Relaxed crystal structures

SrCoSi (P4/nmm), relaxed in r2SCAN:
{"group": "P4/nmm", "origin": 2, "cell": {"a": 3.891, "c": 9.06}, "sites": [["Sr", "2c", 0.25, 0.25, 0.7007], ["Co", "2a", 0.75, 0.25, 0], ["Si", "2c", 0.25, 0.25, 0.1234]]}

SrFeSi (P4/nmm), no spin, relaxed in r2SCAN:
{"group": "P4/nmm", "origin": 2, "cell": {"a": 4.045, "c": 8.774}, "sites": [["Sr", "2c", 0.25, 0.25, 0.7136], ["Fe", "2a", 0.75, 0.25, 0], ["Si", "2c", 0.25, 0.25, 0.111]]}

BaCoSi (P4/nmm), relaxed in r2SCAN:
{"group": "P4/nmm", "origin": 2, "cell": {"a": 3.931, "c": 10.053}, "sites": [["Ba", "2c", 0.25, 0.25, 0.7125], ["Co", "2a", 0.75, 0.25, 0], ["Si", "2c", 0.25, 0.25, 0.1089]]}

SrCo4Si2 (P4/nmm), relaxed in r2SCAN:
{"group": "P4/nmm", "origin": 2, "cell": {"a": 3.945, "c": 14.264}, "sites": [["Sr", "2c", 0.25, 0.25, 0.3745], ["Co", "2a", 0.75, 0.25, 0], ["Co", "4f", 0.75, 0.25, 0.1894], ["Co", "2c", 0.25, 0.25, 0.9052], ["Si", "2c", 0.25, 0.25, 0.1006], ["Si", "2c", 0.25, 0.25, 0.727]]}

Sr3Co8Si4 (I4/mmm), relaxed in r2SCAN:
{"group": "I4/mmm", "cell": {"a": 3.95, "c": 35.37}, "sites": [["Sr", "2a", 0, 0, 0], ["Sr", "4e", 0, 0, 0.4014], ["Co", "4d", 0, 0.5, 0.25], ["Co", "8g", 0, 0.5, 0.1737], ["Co", "4e", 0, 0, 0.2119], ["Si", "4e", 0, 0, 0.1402], ["Si", "4e", 0, 0, 0.2906]]}

NaCo4Si2 (P4/nmm), relaxed in r2SCAN:
{"group": "P4/nmm", "origin": 2, "cell": {"a": 3.953, "c": 12.147}, "sites": [["Na", "2c", 0.25, 0.25, 0.4116], ["Co", "2a", 0.75, 0.25, 0], ["Co", "4f", 0.75, 0.25, 0.2217], ["Co", "2c", 0.25, 0.25, 0.8891], ["Si", "2c", 0.25, 0.25, 0.1177], ["Si", "2c", 0.25, 0.25, 0.6833]]}

CaCo7Si3 (P4/nmm), relaxed in r2SCAN:
{"group": "P4/nmm", "origin": 2, "cell": {"a": 3.935, "c": 18.182}, "sites": [["Ca", "2c", 0.25, 0.25, 0.5731], ["Co", "2a", 0.75, 0.25, 0], ["Co", "4f", 0.75, 0.25, 0.1518], ["Co", "4f", 0.75, 0.25, 0.3012], ["Co", "2c", 0.25, 0.25, 0.9243], ["Co", "2c", 0.25, 0.25, 0.2266], ["Si", "2c", 0.25, 0.25, 0.0771], ["Si", "2c", 0.25, 0.25, 0.7686], ["Si", "2c", 0.25, 0.25, 0.3695]]}

SrCo7Si3 (P4/nmm), relaxed in r2SCAN:
{"group": "P4/nmm", "origin": 2, "cell": {"a": 3.942, "c": 19.779}, "sites": [["Sr", "2c", 0.25, 0.25, 0.5909], ["Co", "2a", 0.75, 0.25, 0], ["Co", "4f", 0.75, 0.25, 0.139], ["Co", "4f", 0.75, 0.25, 0.2761], ["Co", "2c", 0.25, 0.25, 0.9303], ["Co", "2c", 0.25, 0.25, 0.2073], ["Si", "2c", 0.25, 0.25, 0.0704], ["Si", "2c", 0.25, 0.25, 0.7874], ["Si", "2c", 0.25, 0.25, 0.3358]]}

SrNi7Si3 (P4/nmm), relaxed in r2SCAN:
{"group": "P4/nmm", "origin": 2, "cell": {"a": 3.991, "c": 19.057}, "sites": [["Sr", "2c", 0.25, 0.25, 0.5892], ["Ni", "2a", 0.75, 0.25, 0], ["Ni", "4f", 0.75, 0.25, 0.1376], ["Ni", "4f", 0.75, 0.25, 0.2769], ["Ni", "2c", 0.25, 0.25, 0.9311], ["Ni", "2c", 0.25, 0.25, 0.2065], ["Si", "2c", 0.25, 0.25, 0.0689], ["Si", "2c", 0.25, 0.25, 0.7929], ["Si", "2c", 0.25, 0.25, 0.3371]]}

Sr5Co16Si8 (Cmmm), relaxed in r2SCAN:
{"group": "Cmmm", "cell": {"a": 5.578, "b": 35.197, "c": 5.591}, "sites": [["Sr", "2a", 0, 0, 0], ["Sr", "4i", 0, 0.4008, 0], ["Sr", "4j", 0, 0.0992, 0.5], ["Co", "8m", 0.25, 0.25, 0.2503], ["Co", "16r", 0.2496, 0.1733, 0.2496], ["Co", "4i", 0, 0.2117, 0], ["Co", "4j", 0, 0.2885, 0.5], ["Si", "4i", 0, 0.1397, 0], ["Si", "4j", 0, 0.3601, 0.5], ["Si", "4i", 0, 0.2906, 0], ["Si", "4j", 0, 0.2094, 0.5]]}

CaCo7Si3 (I4/mmm), relaxed in r2SCAN:
{"group": "I4/mmm", "cell": {"a": 3.904, "c": 36.522}, "sites": [["Ca", "4e", 0, 0, 0.1823], ["Co", "2a", 0, 0, 0], ["Co", "2b", 0, 0, 0.5], ["Co", "8g", 0, 0.5, 0.0398], ["Co", "4e", 0, 0, 0.424], ["Co", "8g", 0, 0.5, 0.1151], ["Co", "4d", 0, 0.5, 0.25], ["Si", "4e", 0, 0, 0.0806], ["Si", "4e", 0, 0, 0.3515], ["Si", "4e", 0, 0, 0.2812]]}
